Relaxed structures: P-3m1 TiTe2(0001) on P-4m2 AlGaAs2(112) [zincblende (110)]

11 cells of TiTe2(0001) on 3 of AlGaAs2(112), with [5-4-10] along [20-1]; the film is strained by +3.0% and −3.3% in the plane and +0.6% along its normal. The learned potential PET-MAD placed the film on the substrate, for up to three pairs of terminations. DFT then relaxed up to 6 Å on each side of the interface, with the rest of the substrate held and the rest of the film rigid, and the same atoms of each slab alone.

The interface (33 Al, 66 As, 33 Ga, 44 Te and 22 Ti atoms), relaxed in r2SCAN+rVV10:
198
Lattice="5.6511 8.0066 0 -11.3021 8.0066 0 0 0 48" pbc="T T F"
As -1.607 1.961 7.187
As -7.23 5.956 7.196
As -1.579 5.956 7.196
As 4.072 5.956 7.196
As -7.258 9.968 7.187
As -1.607 9.968 7.187
Ga -0.419 3.949 7.872
Al -6.07 7.971 7.861
Al -0.419 7.971 7.861
Al 5.232 7.971 7.861
Ga -6.07 11.956 7.872
Ga -0.419 11.956 7.872
Al -2.811 5.964 9.32
Al 2.84 5.964 9.32
Ga -8.463 9.955 9.345
Ga -2.812 9.955 9.345
Ga 2.84 9.955 9.345
Al -2.811 13.971 9.32
As -4.227 3.96 9.445
As 1.424 3.96 9.445
As -9.885 7.957 9.431
As -4.234 7.957 9.431
As 1.417 7.957 9.431
As -4.227 11.967 9.445
As -1.431 1.963 11.413
Al -0.01 3.962 11.441
As -7.097 5.951 11.393
As -1.446 5.951 11.393
Ga -5.672 7.954 11.439
Ga -0.021 7.954 11.439
As -7.082 9.97 11.413
As -1.431 9.97 11.413
Al -5.661 11.969 11.441
Al -0.01 11.969 11.441
As -7.097 13.958 11.393
Ga -5.672 15.961 11.439
As -4.238 3.95 13.419
As 1.413 3.95 13.419
Ga -2.826 5.953 13.421
Ga 2.825 5.953 13.421
As -9.889 7.957 13.424
As -4.238 7.957 13.424
As 1.413 7.957 13.424
Al -8.477 9.957 13.421
Al -2.826 9.957 13.421
Al 2.826 9.957 13.421
As -4.238 11.956 13.419
Ga -2.825 13.96 13.421
As -1.413 1.955 15.421
Ga 0 3.959 15.423
As -7.064 5.963 15.425
As -1.413 5.963 15.425
Al -5.651 7.962 15.423
Al 0 7.962 15.423
As -7.064 9.962 15.421
As -1.413 9.962 15.421
Ga -5.651 11.966 15.423
Ga 0 11.966 15.423
As -7.064 13.969 15.425
Al -5.651 15.969 15.423
As -4.238 3.969 17.427
As 1.413 3.969 17.427
Al -2.826 5.968 17.425
Al 2.826 5.968 17.425
As -9.889 7.968 17.422
As -4.238 7.968 17.422
As 1.413 7.968 17.422
Ga -8.477 9.971 17.425
Ga -2.825 9.971 17.425
Ga 2.826 9.971 17.425
As -4.238 11.975 17.427
Al -2.825 13.975 17.425
As -1.413 1.974 19.428
Al 0 3.974 19.426
As -7.064 5.973 19.424
As -1.413 5.973 19.424
Ga -5.651 7.977 19.426
Ga 0 7.977 19.426
As -7.064 9.981 19.428
As -1.413 9.981 19.428
Al -5.651 11.98 19.426
Al 0 11.98 19.426
As -7.064 13.98 19.424
Ga -5.651 15.984 19.426
As -4.238 3.979 21.426
As 1.413 3.979 21.426
Ga -2.826 5.983 21.428
Ga 2.825 5.983 21.428
As -9.889 7.987 21.43
As -4.238 7.987 21.43
As 1.413 7.987 21.43
Al -8.477 9.986 21.428
Al -2.825 9.986 21.428
Al 2.826 9.986 21.428
As -4.238 11.986 21.426
Ga -2.826 13.989 21.428
As -1.436 1.979 23.445
Ga -0.017 3.984 23.41
As -7.078 5.976 23.437
As 4.212 5.984 23.447
Al -5.654 7.974 23.412
Al -0.004 7.974 23.418
Al 5.634 7.985 23.403
As -7.07 9.978 23.426
As -1.424 9.974 23.436
Ga -5.665 11.991 23.405
Ga -0.005 11.979 23.418
As -1.443 5.983 23.452
As -4.236 3.971 25.446
As 1.431 3.979 25.413
As -9.861 7.985 25.381
As -4.221 7.976 25.414
As 1.432 7.975 25.424
As -4.221 11.983 25.404
Al -2.81 5.967 25.517
Al 2.854 5.975 25.514
Ga -8.448 9.993 25.471
Ga -2.804 9.984 25.486
Ga 2.847 9.982 25.512
Al -2.806 13.986 25.482
Al -0.377 3.957 27.008
Ga -6.062 7.991 26.981
Ga -0.392 7.983 27.013
Ga 5.283 7.976 26.969
Al -6.045 11.966 26.978
Al -0.419 11.98 27.028
As -7.258 5.996 27.615
As -1.568 5.962 27.634
As 4.104 5.977 27.629
As -7.261 9.981 27.629
As -1.618 9.965 27.643
As -1.565 1.946 27.651
Te 1.056 1.829 30.79
Te -2.563 3.308 30.843
Te -6.122 4.716 30.841
Te 0.555 5.467 30.805
Te -3.081 6.939 30.837
Te 3.6 7.67 30.835
Te -6.651 8.363 30.842
Te 0.042 9.099 30.822
Te -3.593 10.566 30.823
Te -7.181 12.017 30.84
Te -4.094 14.198 30.799
Ti -0.344 3.509 32.517
Ti 2.744 5.7 32.54
Ti -7.546 6.404 32.529
Ti -0.862 7.14 32.521
Ti -8.056 10.049 32.533
Ti -1.379 10.77 32.532
Ti -4.979 12.25 32.535
Ti -5.491 15.885 32.511
Ti -3.934 4.982 32.564
Ti -4.46 8.615 32.556
Ti 2.233 9.347 32.553
Te -1.212 1.551 34.23
Te 1.853 3.727 34.226
Te -1.723 5.186 34.235
Te -5.353 6.642 34.247
Te 1.337 7.369 34.234
Te -8.942 8.088 34.221
Te -2.248 8.818 34.235
Te -5.862 10.286 34.242
Te 0.82 11.008 34.245
Te -2.772 12.456 34.228
Te -6.362 13.93 34.233
Te 0.918 1.735 37.509
Te -2.678 3.191 37.509
Te -6.274 4.647 37.509
Te 0.405 5.375 37.509
Te -3.192 6.831 37.509
Te 3.487 7.558 37.509
Te -6.788 8.286 37.509
Te -0.109 9.014 37.509
Te -3.705 10.47 37.509
Te -7.301 11.926 37.509
Te -4.219 14.109 37.509
Ti -0.476 3.405 39.217
Ti -4.072 4.86 39.217
Ti 2.607 5.588 39.217
Ti -7.668 6.316 39.217
Ti -0.989 7.044 39.217
Ti -4.585 8.5 39.217
Ti 2.093 9.228 39.217
Ti -8.182 9.955 39.217
Ti -1.503 10.683 39.217
Ti -5.099 12.139 39.217
Ti -5.613 15.778 39.217
Te -1.357 1.45 40.934
Te 1.726 3.634 40.934
Te -1.871 5.089 40.934
Te -5.467 6.545 40.934
Te 1.212 7.273 40.934
Te -9.063 8.001 40.934
Te -2.384 8.729 40.934
Te -5.98 10.184 40.934
Te 0.698 10.912 40.934
Te -2.898 12.368 40.934
Te -6.494 13.824 40.934

The strained slab of P-3m1 TiTe2(0001) alone (44 Te and 22 Ti atoms), relaxed in r2SCAN+rVV10:
66
Lattice="5.6511 8.0066 0 -11.3021 8.0066 0 0 0 23.04" pbc="T T F"
Te 1.057 1.833 6.481
Te -2.54 3.289 6.48
Te -6.135 4.746 6.48
Te 0.543 5.472 6.481
Te -3.053 6.929 6.48
Te 3.625 7.656 6.48
Te -6.648 8.385 6.481
Te 0.03 9.112 6.48
Te -3.566 10.569 6.48
Te -7.163 12.024 6.48
Te -4.08 14.208 6.481
Ti -0.34 3.514 8.196
Ti -3.936 4.968 8.196
Ti 2.744 5.696 8.197
Ti -7.533 6.423 8.196
Ti -0.854 7.152 8.195
Ti -4.45 8.607 8.197
Ti 2.229 9.335 8.196
Ti -8.047 10.062 8.196
Ti -1.368 10.792 8.196
Ti -4.965 12.245 8.196
Ti -5.478 15.886 8.196
Te -1.216 1.551 9.892
Te 1.866 3.735 9.892
Te -1.731 5.19 9.892
Te -5.327 6.646 9.892
Te 1.352 7.374 9.891
Te -8.922 8.103 9.892
Te -2.244 8.83 9.892
Te -5.84 10.286 9.892
Te 0.838 11.013 9.892
Te -2.758 12.469 9.892
Te -6.353 13.925 9.892
Te 0.958 1.752 13.106
Te -2.638 3.208 13.106
Te -6.234 4.663 13.106
Te 0.445 5.391 13.106
Te -3.152 6.847 13.106
Te 3.527 7.575 13.106
Te -6.748 8.303 13.106
Te -0.069 9.031 13.106
Te -3.665 10.486 13.106
Te -7.261 11.942 13.106
Te -4.179 14.126 13.106
Ti -0.436 3.421 14.814
Ti -4.032 4.877 14.814
Ti 2.647 5.605 14.814
Ti -7.628 6.333 14.814
Ti -0.95 7.06 14.814
Ti -4.546 8.516 14.814
Ti 2.133 9.244 14.814
Ti -8.142 9.972 14.814
Ti -1.463 10.7 14.814
Ti -5.059 12.155 14.814
Ti -5.573 15.795 14.814
Te -1.317 1.466 16.531
Te 1.766 3.65 16.531
Te -1.831 5.106 16.531
Te -5.427 6.561 16.531
Te 1.252 7.289 16.531
Te -9.023 8.017 16.531
Te -2.344 8.745 16.531
Te -5.941 10.201 16.531
Te 0.738 10.929 16.531
Te -2.858 12.384 16.531
Te -6.454 13.84 16.531
